Relaxed structures: P21/c NdS2(100) on I-42d CuInSe2(110)

3 cells of NdS2(100) on 2 of CuInSe2(110), with [001] along [1-10]; the film is strained by +1.8% and −4.1% in the plane and +1.1% along its normal. The learned potential PET-MAD placed the film on the substrate, for up to three pairs of terminations. DFT then relaxed up to 6 Å on each side of the interface, with the rest of the substrate held and the rest of the film rigid, and the same atoms of each slab alone.

The interface (22 Cu, 22 In, 36 Nd, 72 S and 44 Se atoms), relaxed in r2SCAN+rVV10:
196
Lattice="4.7131 6.689 0 -9.4933 6.689 0 0 0 60.48" pbc="T T F"
Se -6.941 7.616 7.395
Se 0.162 7.616 7.395
Se -2.388 4.078 7.562
Se -4.778 10.767 7.562
In -9.012 6.515 8.267
In -1.908 6.515 8.267
Cu -6.826 9.763 8.283
Cu 0.277 9.763 8.283
Cu -6.184 6.815 9.504
Cu 0.919 6.815 9.504
Se -5.91 4.343 9.607
Se 1.193 4.343 9.607
In -1.187 3.265 9.709
In -3.577 9.954 9.709
Se -3.761 7.378 9.84
Se 3.342 7.378 9.84
Se -7.209 7.451 11.608
Se -0.106 7.451 11.608
In -4.744 3.377 11.731
In 2.359 3.377 11.731
Cu -2.399 6.683 11.715
Cu 4.705 6.683 11.715
Se -2.302 4.273 11.866
Se -4.692 10.962 11.866
Se -1.115 0.937 13.656
Se -3.506 7.626 13.656
Cu -1.195 3.345 13.78
In -5.942 6.689 13.78
In 1.161 6.689 13.78
Cu -3.585 10.034 13.78
Se 1.099 4.08 13.903
Se -1.291 10.769 13.903
Se -2.453 4.08 15.702
Se -4.843 10.769 15.702
In 0 0 15.825
Cu -4.747 3.344 15.825
Cu 2.357 3.344 15.825
In -2.39 6.689 15.825
Se -7.057 7.626 15.949
Se 0.046 7.626 15.949
Se -5.862 4.282 17.747
Se 1.241 4.282 17.747
In -1.195 3.345 17.871
Cu -5.942 6.689 17.871
Cu 1.161 6.689 17.871
In -3.585 10.034 17.871
Se -3.648 7.424 17.995
Se 3.455 7.424 17.995
Se -7.199 7.424 19.793
Se -0.096 7.424 19.793
Cu 0 0 19.917
In -4.747 3.344 19.917
In 2.357 3.344 19.917
Cu -2.39 6.689 19.917
Se -2.31 4.282 20.04
Se -4.701 10.971 20.04
Se -1.115 0.937 21.839
Se -3.506 7.626 21.839
Cu -1.195 3.345 21.962
In -5.942 6.689 21.962
In 1.161 6.689 21.962
Cu -3.585 10.034 21.962
Se 1.099 4.08 22.086
Se -1.291 10.769 22.086
Se -4.981 10.864 23.779
Se -2.363 4.012 23.937
Cu 0.078 9.93 23.904
In -2.317 6.623 23.965
In -0.089 0.084 24.107
Cu 2.231 3.457 24.143
Se -7.153 7.733 24.056
Se 0.121 7.554 24.192
Se -5.893 4.366 25.609
In -3.512 9.986 25.697
Cu -5.942 6.75 25.828
Se -3.674 7.447 26.011
In -1.228 3.362 26.234
Se 1.221 4.328 26.16
Cu 1.148 6.766 26.293
Se 3.475 7.434 26.429
In -6.774 9.672 27.835
In -0.258 10.13 27.808
Se -4.464 10.827 27.945
Se -2.674 4.589 28.037
Se -6.881 7.147 27.974
Se -0.31 7.604 28.044
Cu -9.227 6.586 28.118
Cu -2.628 7.056 28.179
S -3.586 7.551 30.186
S -1.148 10.804 30.161
S -2.595 1.893 30.447
S -6.836 9.858 30.421
S -4.472 13.097 30.439
S -0.326 5.187 30.453
Nd -6.216 6.86 30.982
Nd -0.885 8.015 30.986
Nd -2.953 4.571 31.123
Nd -4.085 10.357 31.067
Nd 0.072 2.364 31.31
Nd 2.212 5.947 31.317
S -4.35 5.751 33.306
S -7.44 7.93 33.326
S -5.459 8.74 33.346
S -2.569 9.496 33.286
S -2.505 11.635 33.306
S -2.354 6.521 33.352
S 0.525 7.335 33.377
S 0.603 9.469 33.398
S -5.709 11.709 33.429
S -1.197 3.534 33.466
S 0.85 4.234 33.476
S 3.765 7.184 33.474
Nd -2.594 1.896 35.639
Nd -5.759 4.126 35.639
Nd -0.459 5.392 35.636
Nd -8.923 6.355 35.639
Nd -3.624 7.621 35.636
Nd -6.788 9.851 35.636
S 0.067 2.484 36.399
S -3.097 4.713 36.399
S 2.36 5.872 36.397
S -6.262 6.943 36.399
S -0.804 8.101 36.397
S -3.969 10.331 36.397
S -2.692 1.919 38.554
S -5.857 4.148 38.554
S -0.402 5.309 38.554
S -9.021 6.378 38.554
S -3.566 7.539 38.554
S -6.731 9.769 38.554
Nd 0.126 2.403 39.316
Nd -3.039 4.633 39.316
Nd 2.262 5.897 39.314
Nd -6.203 6.863 39.316
Nd -0.902 8.127 39.314
Nd -4.067 10.357 39.314
S -1.166 3.521 41.564
S 0.837 4.268 41.576
S -4.331 5.751 41.564
S -2.327 6.497 41.576
S 3.8 7.188 41.578
S 0.58 7.296 41.564
S -7.495 7.98 41.564
S -5.492 8.727 41.576
S 0.636 9.418 41.578
S -2.584 9.525 41.564
S -2.529 11.648 41.578
S -5.749 11.755 41.564
Nd -2.593 1.898 43.827
Nd -5.757 4.128 43.827
Nd -0.458 5.394 43.824
Nd -8.922 6.357 43.827
Nd -3.622 7.623 43.824
Nd -6.787 9.853 43.824
S 0.069 2.486 44.587
S -3.096 4.716 44.587
S 2.361 5.874 44.585
S -6.26 6.945 44.587
S -0.803 8.104 44.585
S -3.967 10.333 44.585
S -2.691 1.921 46.743
S -5.855 4.151 46.743
S -0.4 5.312 46.742
S -9.02 6.38 46.743
S -3.565 7.541 46.742
S -6.729 9.771 46.742
Nd 0.127 2.405 47.504
Nd -3.037 4.635 47.504
Nd 2.264 5.899 47.502
Nd -6.202 6.865 47.504
Nd -0.901 8.129 47.502
Nd -4.065 10.359 47.502
S -1.161 3.52 49.804
S 0.818 4.273 49.825
S -4.326 5.75 49.804
S -2.347 6.503 49.825
S 3.798 7.179 49.824
S 0.587 7.292 49.803
S -7.49 7.979 49.804
S -5.511 8.733 49.825
S 0.633 9.409 49.824
S -2.577 9.522 49.803
S -2.531 11.638 49.824
S -5.742 11.752 49.803
Nd -2.579 1.886 52.1
Nd -5.744 4.115 52.1
Nd -0.475 5.408 52.1
Nd -8.908 6.345 52.1
Nd -3.639 7.638 52.1
Nd -6.804 9.868 52.1
S 0.076 2.465 52.952
S -3.088 4.694 52.952
S 2.342 5.873 52.951
S -6.253 6.924 52.952
S -0.823 8.103 52.951
S -3.987 10.332 52.951

The strained slab of P21/c NdS2(100) alone (36 Nd and 72 S atoms), relaxed in r2SCAN+rVV10:
108
Lattice="4.7131 6.689 0 -9.4933 6.689 0 0 0 35.84" pbc="T T F"
S -2.676 1.924 6.648
S -5.841 4.154 6.648
S -0.415 5.336 6.648
S -9.005 6.384 6.648
S -3.58 7.566 6.648
S -6.744 9.796 6.648
Nd 0.145 2.371 7.501
Nd -3.019 4.601 7.501
Nd 2.22 5.914 7.502
Nd -6.184 6.83 7.501
Nd -0.944 8.144 7.502
Nd -4.108 10.374 7.502
S -1.161 3.523 9.716
S 0.846 4.286 9.746
S -4.325 5.753 9.716
S -2.318 6.515 9.746
S 3.788 7.219 9.747
S 0.58 7.303 9.717
S -7.489 7.982 9.716
S -5.482 8.745 9.746
S 0.624 9.449 9.747
S -2.584 9.532 9.717
S -2.541 11.678 9.747
S -5.749 11.762 9.717
Nd -2.597 1.905 11.988
Nd -5.762 4.135 11.988
Nd -0.462 5.401 11.985
Nd -8.926 6.365 11.988
Nd -3.627 7.631 11.985
Nd -6.791 9.861 11.985
S 0.064 2.493 12.748
S -3.1 4.723 12.748
S 2.357 5.881 12.746
S -6.264 6.953 12.748
S -0.807 8.111 12.746
S -3.972 10.341 12.746
S -2.695 1.928 14.904
S -5.86 4.158 14.904
S -0.404 5.319 14.903
S -9.024 6.387 14.904
S -3.569 7.549 14.903
S -6.733 9.778 14.903
Nd 0.123 2.413 15.665
Nd -3.042 4.643 15.665
Nd 2.259 5.907 15.663
Nd -6.206 6.872 15.665
Nd -0.905 8.136 15.663
Nd -4.07 10.366 15.663
S -1.169 3.53 17.913
S 0.834 4.277 17.925
S -4.333 5.76 17.913
S -2.33 6.507 17.925
S 3.797 7.198 17.928
S 0.577 7.305 17.913
S -7.498 7.99 17.913
S -5.495 8.736 17.925
S 0.633 9.428 17.928
S -2.587 9.535 17.913
S -2.531 11.657 17.928
S -5.752 11.764 17.913
Nd -2.596 1.908 20.176
Nd -5.76 4.137 20.176
Nd -0.461 5.403 20.174
Nd -8.925 6.367 20.176
Nd -3.625 7.633 20.174
Nd -6.79 9.863 20.174
S 0.066 2.495 20.937
S -3.099 4.725 20.937
S 2.359 5.883 20.934
S -6.263 6.955 20.937
S -0.806 8.113 20.934
S -3.97 10.343 20.934
S -2.694 1.93 23.092
S -5.858 4.16 23.092
S -0.403 5.321 23.091
S -9.023 6.39 23.092
S -3.567 7.551 23.091
S -6.732 9.78 23.091
Nd 0.124 2.415 23.854
Nd -3.04 4.645 23.854
Nd 2.261 5.909 23.852
Nd -6.205 6.874 23.854
Nd -0.904 8.139 23.852
Nd -4.068 10.368 23.852
S -1.164 3.529 26.153
S 0.815 4.283 26.175
S -4.328 5.759 26.153
S -2.35 6.513 26.175
S 3.795 7.189 26.174
S 0.585 7.302 26.152
S -7.493 7.989 26.153
S -5.514 8.742 26.175
S 0.63 9.418 26.174
S -2.58 9.531 26.152
S -2.534 11.648 26.174
S -5.744 11.761 26.152
Nd -2.582 1.895 28.449
Nd -5.747 4.125 28.449
Nd -0.478 5.418 28.45
Nd -8.911 6.355 28.449
Nd -3.642 7.647 28.45
Nd -6.806 9.877 28.45
S 0.073 2.474 29.302
S -3.091 4.704 29.302
S 2.339 5.883 29.3
S -6.256 6.934 29.302
S -0.826 8.112 29.3
S -3.99 10.342 29.3
